Relaxed surfaces of Ni2AsTe2 (P63/mmc)

Miller indices refer to the conventional cell with roughly a = 3.8 Å, c = 16.2 Å. A slab's termination, or an adsorbate's site, needn't be the most stable one. Unless it was free, the lattice is the bulk crystal's, which may come from another functional.

A (0001) slab (2 As, 4 Ni and 4 Te atoms), relaxed in RPBE:
10
Lattice="3.723 0 0 -1.8615 3.2242 0 0 0 28.2669" pbc="T T F"
Te 0 2.149 5.882
Ni 0 0 7.284
As 1.862 1.075 8.534
Ni 0 0 9.784
Te 0 2.149 11.185
Te 1.862 1.075 17.082
Ni 0 0 18.483
As 0 2.149 19.733
Ni 0 0 20.983
Te 1.862 1.075 22.384

A (0001) slab with O added as an adsorbate (6 As, 12 Ni, 1 O and 12 Te atoms), relaxed in RPBE with the first 15 atoms held:
31
Lattice="0 6.4485 0 -5.5845 3.2242 0 0 0 28.2669" pbc="T T F"
Te -3.723 2.149 4.632
Te 0 2.149 4.632
Te -1.862 5.374 4.632
Ni 0 0 6.034
Ni -1.862 3.224 6.034
Ni -3.723 6.448 6.034
As -1.862 1.075 7.284
As -3.723 4.299 7.284
As 0 4.299 7.284
Ni 0 0 8.534
Ni -1.862 3.224 8.534
Ni -3.723 6.448 8.534
Te -3.723 2.149 9.935
Te 0 2.149 9.935
Te -1.862 5.374 9.935
Te -1.908 1.101 15.436
Te -0.094 4.313 15.535
Te -3.782 4.373 15.535
Ni -0.136 0.078 16.906
Ni -1.908 3.251 16.916
Ni -3.77 6.475 16.916
As -3.824 2.208 17.95
As -0.082 2.225 18.315
As -1.968 5.407 18.315
Ni -5.535 3.196 19.405
Ni -2.109 3.196 19.405
Ni -3.822 6.677 19.405
Te -1.831 1.057 20.78
Te -3.772 4.136 21.068
Te -5.468 7.647 21.068
O -4.238 2.447 22.179

A (0001) slab with O added as an adsorbate (6 As, 12 Ni, 1 O and 12 Te atoms), relaxed in RPBE with the first 15 atoms held:
31
Lattice="0 6.4485 0 -5.5845 3.2242 0 0 0 28.2669" pbc="T T F"
Te -3.723 2.149 4.632
Te 0 2.149 4.632
Te -1.862 5.374 4.632
Ni 0 0 6.034
Ni -1.862 3.224 6.034
Ni -3.723 6.448 6.034
As -1.862 1.075 7.284
As -3.723 4.299 7.284
As 0 4.299 7.284
Ni 0 0 8.534
Ni -1.862 3.224 8.534
Ni -3.723 6.448 8.534
Te -3.723 2.149 9.935
Te 0 2.149 9.935
Te -1.862 5.374 9.935
Te -1.618 1.242 15.768
Te -5.354 7.714 15.768
Te -3.522 4.457 15.85
Ni -5.387 3.38 17.239
Ni -1.595 3.358 17.175
Ni -3.51 6.675 17.175
As -1.669 5.528 18.363
As -3.548 2.303 18.488
As -5.4 5.512 18.487
Ni -1.721 3.418 19.66
Ni -3.522 6.538 19.66
Ni -5.568 3.277 19.773
Te -1.788 1.316 21.094
Te -5.376 7.53 21.094
Te -3.025 4.745 21.391
O -4.707 3.774 21.502

A (0001) slab with O added as an adsorbate (6 As, 12 Ni, 1 O and 12 Te atoms), relaxed in RPBE with the first 15 atoms held:
31
Lattice="0 6.4485 0 -5.5845 3.2242 0 0 0 28.2669" pbc="T T F"
Te -3.723 2.149 4.632
Te 0 2.149 4.632
Te -1.862 5.374 4.632
Ni 0 0 6.034
Ni -1.862 3.224 6.034
Ni -3.723 6.448 6.034
As -1.862 1.075 7.284
As -3.723 4.299 7.284
As 0 4.299 7.284
Ni 0 0 8.534
Ni -1.862 3.224 8.534
Ni -3.723 6.448 8.534
Te -3.723 2.149 9.935
Te 0 2.149 9.935
Te -1.862 5.374 9.935
Te -1.862 1.152 15.814
Te -3.723 4.376 15.828
Te 0 4.376 15.828
Ni -0.01 0.083 17.223
Ni -1.862 3.29 17.223
Ni -3.713 6.531 17.223
As -3.733 2.233 18.429
As -1.862 5.441 18.431
As -5.575 5.457 18.429
Ni -5.541 3.279 19.735
Ni -1.862 3.354 19.736
Ni -3.766 6.503 19.735
Te -1.862 1.154 20.984
Te -3.724 4.378 21.139
Te -5.584 7.602 21.139
O -1.862 1.153 22.829

A (0001) slab with OH added as an adsorbate (6 As, 1 H, 12 Ni, 1 O and 12 Te atoms), relaxed in RPBE with the first 15 atoms held:
32
Lattice="0 6.4485 0 -5.5845 3.2242 0 0 0 28.2669" pbc="T T F"
Te -3.723 2.149 4.632
Te 0 2.149 4.632
Te -1.862 5.374 4.632
Ni 0 0 6.034
Ni -1.862 3.224 6.034
Ni -3.723 6.448 6.034
As -1.862 1.075 7.284
As -3.723 4.299 7.284
As 0 4.299 7.284
Ni 0 0 8.534
Ni -1.862 3.224 8.534
Ni -3.723 6.448 8.534
Te -3.723 2.149 9.935
Te 0 2.149 9.935
Te -1.862 5.374 9.935
Te -1.908 1.119 15.598
Te -3.806 4.448 15.608
Te -0.101 4.378 15.71
Ni -1.978 3.283 16.992
Ni -0.096 0.126 17.06
Ni -3.778 6.514 17.073
As -3.837 2.225 18.16
As -0.092 2.244 18.375
As -1.947 5.457 18.396
Ni -2.025 3.27 19.45
Ni -5.576 3.232 19.586
Ni -3.846 6.671 19.605
Te -1.828 1.207 20.906
Te -3.717 4.464 20.91
Te -0.028 4.428 21.21
O -4.302 8.291 22.747
H -4.874 8.526 23.5

A (0001) slab with OH added as an adsorbate (6 As, 1 H, 12 Ni, 1 O and 12 Te atoms), relaxed in RPBE with the first 15 atoms held:
32
Lattice="0 6.4485 0 -5.5845 3.2242 0 0 0 28.2669" pbc="T T F"
Te -3.723 2.149 4.632
Te 0 2.149 4.632
Te -1.862 5.374 4.632
Ni 0 0 6.034
Ni -1.862 3.224 6.034
Ni -3.723 6.448 6.034
As -1.862 1.075 7.284
As -3.723 4.299 7.284
As 0 4.299 7.284
Ni 0 0 8.534
Ni -1.862 3.224 8.534
Ni -3.723 6.448 8.534
Te -3.723 2.149 9.935
Te 0 2.149 9.935
Te -1.862 5.374 9.935
Te -1.871 1.08 15.747
Te -0.096 4.297 15.771
Te -3.769 4.383 15.771
Ni -0.062 0.036 17.164
Ni -1.918 3.249 17.169
Ni -3.773 6.485 17.169
As -3.781 2.183 18.283
As -0.046 2.19 18.506
As -1.92 5.393 18.506
Ni -5.547 3.203 19.66
Ni -1.984 3.196 19.671
Ni -3.76 6.569 19.671
Te -1.807 1.043 21.058
Te -3.745 4.336 21.144
Te -0.043 4.299 21.144
O -4.098 2.366 22.572
H -4.586 2.648 23.37

A (0001) slab (6 As, 12 Ni and 12 Te atoms), relaxed in RPBE with the first 15 atoms held:
30
Lattice="0 6.4485 0 -5.5845 3.2242 0 0 0 28.2669" pbc="T T F"
Te -3.723 2.149 4.632
Te 0 2.149 4.632
Te -1.862 5.374 4.632
Ni 0 0 6.034
Ni -1.862 3.224 6.034
Ni -3.723 6.448 6.034
As -1.862 1.075 7.284
As -3.723 4.299 7.284
As 0 4.299 7.284
Ni 0 0 8.534
Ni -1.862 3.224 8.534
Ni -3.723 6.448 8.534
Te -3.723 2.149 9.935
Te 0 2.149 9.935
Te -1.862 5.374 9.935
Te -3.943 4.323 15.748
Te -0.22 4.324 15.748
Te -2.082 7.548 15.748
Ni -2.081 3.249 17.139
Ni -3.943 6.473 17.139
Ni -0.22 6.473 17.139
As -0.219 2.174 18.389
As -2.081 5.398 18.389
As -3.943 8.623 18.388
Ni -2.081 3.249 19.639
Ni -3.942 6.474 19.638
Ni -0.219 6.473 19.638
Te -3.943 4.324 21.029
Te -0.22 4.323 21.029
Te -2.08 7.548 21.029
